Relaxed surfaces of MgGa2SiN4 (Pmn21)

Miller indices refer to the conventional cell with roughly a = 6.4 Å, b = 5.4 Å, c = 5.0 Å. A slab's termination, or an adsorbate's site, needn't be the most stable one. Unless it was free, the lattice is the bulk crystal's, which may come from another functional.

A (110) slab (12 Ga, 6 Mg, 24 N and 6 Si atoms), relaxed in r2SCAN+rVV10:
48
Lattice="5.0819 0 0 0 8.3537 0 0 0 25.9266" pbc="T T F"
Mg 2.49 7.698 7.169
N 0.498 7.861 7.244
N 3.143 5.877 7.611
Ga 4.949 6.177 7.709
N 0.594 2.205 8.27
Ga 2.418 2.284 8.442
Si 0.002 0.592 8.476
N 3.314 0.648 8.56
N 0.776 5.208 9.059
Si 2.524 5.292 9.081
Ga 5.061 3.522 9.507
N 3.128 3.68 9.457
N 0.56 0.028 10.073
Ga 2.506 8.22 10.203
N 2.996 6.348 10.44
Mg 0.019 6.447 10.57
Mg 2.551 2.925 11.327
N 0.453 2.999 11.379
Ga 5.058 1.103 11.564
N 3.11 0.969 11.694
Ga 2.516 5.829 12.26
N 0.579 5.676 12.387
Si 5.05 4.073 12.685
N 3.308 4.146 12.772
N 0.767 0.331 13.154
Si 2.509 0.403 13.241
N 3.12 7.154 13.54
Ga 5.057 7.001 13.667
N 0.569 3.508 14.232
Ga 2.517 3.373 14.362
N 2.994 1.477 14.547
Mg 0.01 1.551 14.6
Mg 2.56 6.383 15.357
N 0.455 6.482 15.486
Ga 5.047 4.61 15.723
N 3.101 4.448 15.854
Ga 2.52 0.954 16.419
N 0.587 0.796 16.469
Si 5.065 7.538 16.846
N 3.317 7.622 16.868
N 0.773 3.829 17.366
Ga 4.959 2.193 17.485
Si 2.543 3.885 17.451
N 3.135 2.271 17.657
Ga 2.408 6.653 18.218
N 0.603 6.953 18.316
N 3.039 4.969 18.683
Mg 5.031 5.132 18.757

A (010) slab (8 Ga, 4 Mg, 16 N and 4 Si atoms), relaxed in r2SCAN+rVV10:
32
Lattice="5.0819 0 0 0 6.393 0 0 0 23.2468" pbc="T T F"
N 3.137 1.746 7.224
N 3.137 4.647 7.224
Ga 4.926 1.633 7.433
Ga 4.926 4.76 7.433
N 0.798 3.197 7.859
Si 2.568 3.197 7.91
Mg 2.543 0 7.976
N 0.493 0 8.204
N 2.991 3.197 9.676
Si 5.045 0 9.927
Mg 0.014 3.197 9.868
N 3.31 0 9.986
N 0.58 1.421 10.701
Ga 2.526 1.611 10.684
Ga 2.526 4.782 10.684
N 0.58 4.972 10.701
N 3.121 1.775 12.546
N 3.121 4.618 12.546
Ga 5.067 1.585 12.563
Ga 5.067 4.808 12.563
N 0.769 3.197 13.261
Si 2.504 3.197 13.32
Mg 2.555 0 13.379
N 0.45 0 13.571
N 3.034 3.197 15.043
Si 0.027 0 15.337
Mg 0.002 3.197 15.27
N 3.339 0 15.388
Ga 2.385 1.564 15.813
Ga 2.385 4.829 15.813
N 0.597 1.45 16.022
N 0.597 4.943 16.022

A (230) slab (28 Ga, 14 Mg, 56 N and 14 Si atoms), relaxed in r2SCAN+rVV10:
112
Lattice="5.0819 0 0 0 21.9885 0 0 0 26.8064" pbc="T T F"
N 3.159 3.219 7.242
Mg 2.501 5.082 7.168
N 0.513 5.231 7.276
Ga 4.957 3.49 7.382
N 0.803 2.257 8.51
Si 2.57 2.29 8.545
N 3.142 0.687 8.682
Si 0.007 6.073 8.68
Mg 2.489 13.263 8.749
N 3.321 6.114 8.772
N 0.597 7.699 8.79
Ga 4.933 0.703 8.914
N 3.144 11.397 8.858
N 0.498 13.409 8.863
Ga 2.421 7.737 8.977
Ga 4.95 11.668 9.01
N 2.993 3.153 10.097
N 0.567 5.227 10.143
Ga 2.514 5.024 10.232
N 0.777 10.479 10.163
Si 2.525 10.553 10.196
Mg 2.543 21.526 10.192
Mg 0.028 3.254 10.256
Ga 5.064 8.736 10.27
N 3.13 8.903 10.255
Si 0 14.247 10.269
N 0.588 15.877 10.334
N 3.311 14.288 10.363
N 3.125 19.617 10.404
N 0.488 21.622 10.395
Ga 2.411 15.918 10.508
Ga 4.921 19.831 10.524
N 2.996 11.339 11.732
N 0.557 13.414 11.745
N 0.773 18.683 11.667
Si 2.523 18.759 11.735
Ga 2.531 2.253 11.757
Ga 5.059 5.979 11.815
Ga 2.503 13.22 11.835
Ga 5.054 16.928 11.797
N 3.122 17.106 11.763
Si 5.041 0.465 11.903
N 0.579 2.083 11.867
N 3.114 5.817 11.916
Mg 2.554 7.805 11.94
Mg 0.021 11.411 11.881
N 3.304 0.489 11.955
N 0.456 7.874 12.006
N 0.769 4.893 13.213
N 3.119 3.312 13.286
Si 2.512 4.947 13.311
N 2.982 19.51 13.279
N 0.567 21.581 13.29
Ga 5.056 3.146 13.387
Ga 2.515 10.478 13.42
Ga 5.066 14.186 13.427
Mg 2.55 16.027 13.437
Mg 0.009 19.585 13.37
Ga 2.526 21.427 13.379
Si 5.053 8.677 13.495
N 0.578 10.312 13.52
N 3.108 14.032 13.516
N 0.441 16.103 13.528
N 3.31 8.732 13.594
N 2.996 5.75 14.801
Mg 2.561 2.213 14.925
Mg 0.013 5.82 14.866
N 0.573 7.807 14.891
N 3.12 11.541 14.939
N 0.763 13.135 14.851
Si 2.5 13.16 14.903
Ga 5.043 0.404 14.972
Ga 2.519 7.645 14.991
Ga 5.072 11.372 15.05
N 0.581 18.507 15.043
Ga 2.513 18.685 15.009
N 3.098 0.21 15.061
N 0.455 2.285 15.075
N 3.314 16.93 15.139
Si 5.064 16.854 15.072
Ga 2.38 15.782 16.283
Ga 4.952 19.695 16.298
N 3.029 13.991 16.411
N 0.584 15.995 16.403
N 0.771 21.325 16.443
Ga 2.523 4.888 16.537
N 3.129 19.736 16.472
Si 2.541 21.366 16.537
N 3.318 3.145 16.643
Si 5.065 3.071 16.61
N 0.589 4.722 16.551
Ga 5.055 8.6 16.575
Mg 2.569 10.37 16.551
Mg 0.002 14.087 16.615
N 3.108 8.397 16.663
N 0.452 10.471 16.709
Ga 2.409 1.956 17.797
Ga 4.962 5.888 17.83
N 3.039 0.216 17.944
N 0.603 2.227 17.948
Ga 2.392 12.922 17.892
N 3.138 5.926 18.017
N 0.78 7.51 18.034
Mg 5.03 0.361 18.057
Si 2.548 7.551 18.126
N 0.601 12.937 18.124
Si 0.029 11.335 18.261
N 3.344 11.367 18.297
Ga 2.416 10.134 19.424
N 3.054 8.393 19.531
Mg 5.042 8.542 19.638
N 0.618 10.405 19.564

A (120) slab (20 Ga, 10 Mg, 40 N and 10 Si atoms), relaxed in r2SCAN+rVV10:
80
Lattice="5.0819 0 0 0 13.8707 0 0 0 27.5133" pbc="T T F"
N 3.158 3.631 7.227
Ga 4.956 3.884 7.395
Mg 2.5 5.491 7.361
N 0.51 5.628 7.49
N 3.141 0.954 8.384
N 0.801 2.53 8.376
Si 2.568 2.561 8.418
Ga 4.933 0.936 8.611
Si 0.002 6.308 8.978
N 3.316 6.341 9.073
N 0.59 7.915 9.274
Ga 2.415 7.928 9.461
Mg 2.542 13.503 9.75
N 3.125 11.583 9.777
Ga 4.921 11.782 9.938
N 0.486 13.582 9.965
N 2.991 3.251 10.055
Mg 0.024 3.33 10.22
N 0.564 5.305 10.337
Ga 2.51 5.091 10.4
Ga 5.056 8.768 10.865
N 3.122 8.939 10.868
N 0.773 10.525 10.959
Si 2.525 10.588 11.011
N 3.306 0.398 11.615
Si 5.044 0.376 11.553
Ga 2.528 2.168 11.599
N 0.578 1.991 11.688
Ga 5.056 5.859 12.083
N 3.111 5.689 12.165
Mg 2.549 7.656 12.418
N 0.452 7.722 12.488
N 2.993 11.186 12.619
Mg 0.015 11.238 12.782
N 0.574 13.236 12.831
Ga 2.523 13.068 12.903
N 3.118 3.047 13.24
Ga 5.054 2.867 13.319
N 0.766 4.624 13.348
Si 2.508 4.665 13.45
Si 5.049 8.343 14.063
N 3.307 8.384 14.165
Ga 2.513 10.141 14.195
N 0.577 9.962 14.274
Ga 5.064 13.811 14.61
Mg 2.555 1.77 14.731
N 3.114 13.644 14.682
N 0.452 1.823 14.894
N 2.993 5.287 15.025
Mg 0.008 5.352 15.095
N 0.57 7.32 15.349
Ga 2.515 7.15 15.43
N 3.119 11.018 15.825
Ga 5.069 10.841 15.915
N 0.765 12.611 15.899
Si 2.503 12.632 15.96
Si 5.066 2.421 16.502
N 3.314 2.483 16.554
N 0.581 4.069 16.646
Ga 2.515 4.241 16.648
Ga 5.051 7.918 17.113
N 3.104 7.704 17.176
Mg 2.565 9.679 17.293
N 0.45 9.758 17.458
N 3.027 13.297 17.548
Ga 2.38 1.227 17.575
N 0.584 1.426 17.736
Mg 0.001 13.377 17.763
Ga 4.956 5.081 18.052
N 3.131 5.094 18.239
N 0.775 6.668 18.44
Si 2.543 6.7 18.536
Ga 2.392 12.072 18.902
Si 0.027 10.448 19.095
N 3.342 10.479 19.137
N 0.6 12.055 19.129
N 3.051 7.381 20.023
Ga 2.415 9.125 20.118
Mg 5.041 7.518 20.153
N 0.617 9.378 20.286

A (100) slab (8 Ga, 4 Mg, 16 N and 4 Si atoms), relaxed in r2SCAN+rVV10 with the first 16 atoms held:
32
Lattice="5.0819 0 0 0 5.3772 0 0 0 25.6823" pbc="T T F"
Si 5.045 0.959 10.357
N 3.301 1.058 10.357
Mg 2.55 4.516 10.357
N 0.454 4.648 10.357
N 0.569 1.764 11.78
Ga 5.051 3.602 11.945
Ga 2.51 1.775 11.965
N 3.11 3.613 12.129
N 2.994 0.729 13.553
Mg 0.009 0.862 13.553
N 0.76 4.319 13.553
Si 2.504 4.418 13.553
N 3.11 3.613 14.977
Ga 2.51 1.775 15.141
Ga 5.051 3.602 15.161
N 0.569 1.764 15.326
N 3.029 0.754 7.177
Mg 5.036 0.818 7.159
N 0.761 4.351 7.169
Si 2.357 4.642 7.462
N 3.134 3.592 8.556
Ga 2.506 1.78 8.72
Ga 5.069 3.599 8.731
N 0.566 1.761 8.918
Si 5.059 0.956 16.773
N 3.315 1.05 16.754
Mg 2.542 4.548 16.814
N 0.47 4.652 16.76
N 0.607 1.779 18.163
Ga 2.444 1.997 18.178
Ga 4.895 3.493 18.169
N 3.123 3.648 18.554

A (110) slab (20 Ga, 10 Mg, 40 N and 10 Si atoms), relaxed in r2SCAN+rVV10 with the first 32 atoms held:
80
Lattice="5.0819 0 0 0 8.3537 0 0 0 34.1568" pbc="T T F"
N 0.76 0.334 13.182
Si 2.504 0.398 13.258
N 3.11 7.144 13.559
Ga 5.051 6.995 13.669
N 0.569 3.507 14.201
Ga 2.51 3.373 14.328
N 2.994 1.484 14.55
Mg 0.009 1.57 14.651
Mg 2.55 6.368 15.39
N 0.454 6.453 15.492
Ga 5.051 4.565 15.714
N 3.11 4.43 15.841
Ga 2.51 0.942 16.373
N 0.569 0.794 16.483
Si 5.045 7.54 16.784
N 3.301 7.603 16.859
N 0.76 3.795 17.298
Si 2.504 3.859 17.373
N 3.11 2.251 17.674
Ga 5.051 2.103 17.784
N 0.569 6.968 18.316
Ga 2.51 6.834 18.443
N 2.994 4.945 18.665
Mg 0.009 5.031 18.767
Mg 2.55 1.475 19.505
N 0.454 1.561 19.607
Ga 5.051 8.026 19.829
N 3.11 7.892 19.956
Ga 2.51 4.403 20.488
N 0.569 4.255 20.598
Si 5.045 2.647 20.899
N 3.301 2.711 20.974
Mg 2.484 7.698 7.175
N 0.492 7.859 7.251
N 3.137 5.875 7.609
Ga 4.943 6.174 7.707
N 0.587 2.202 8.264
Ga 2.41 2.281 8.437
Si 5.077 0.59 8.483
N 3.308 0.647 8.567
N 0.77 5.206 9.056
Si 2.517 5.291 9.08
Ga 5.055 3.518 9.5
N 3.121 3.678 9.451
N 0.554 0.032 10.082
Ga 2.5 8.221 10.211
N 2.989 6.347 10.44
Mg 0.012 6.449 10.565
Mg 2.546 2.918 11.317
N 0.448 2.997 11.367
Ga 5.054 1.101 11.584
N 3.104 0.963 11.71
Ga 2.509 5.833 12.261
N 0.572 5.681 12.38
Si 5.046 4.074 12.667
N 3.304 4.146 12.755
N 0.763 7.252 21.402
Si 2.505 7.325 21.49
N 3.112 5.718 21.777
Ga 5.05 5.566 21.896
N 0.564 2.082 22.447
Ga 2.514 1.944 22.573
N 2.989 0.048 22.79
Mg 0.005 0.127 22.839
Mg 2.553 4.95 23.591
N 0.448 5.051 23.717
Ga 5.041 3.178 23.946
N 3.095 3.013 24.075
N 0.58 7.72 24.706
Ga 2.514 7.881 24.656
Si 5.058 6.107 25.077
N 3.311 6.193 25.1
N 0.767 2.398 25.59
Ga 4.951 0.764 25.72
Si 2.537 2.455 25.674
N 3.128 0.843 25.893
Ga 2.402 5.225 26.45
N 0.596 5.524 26.548
N 3.033 3.54 26.906
Mg 5.025 3.701 26.982
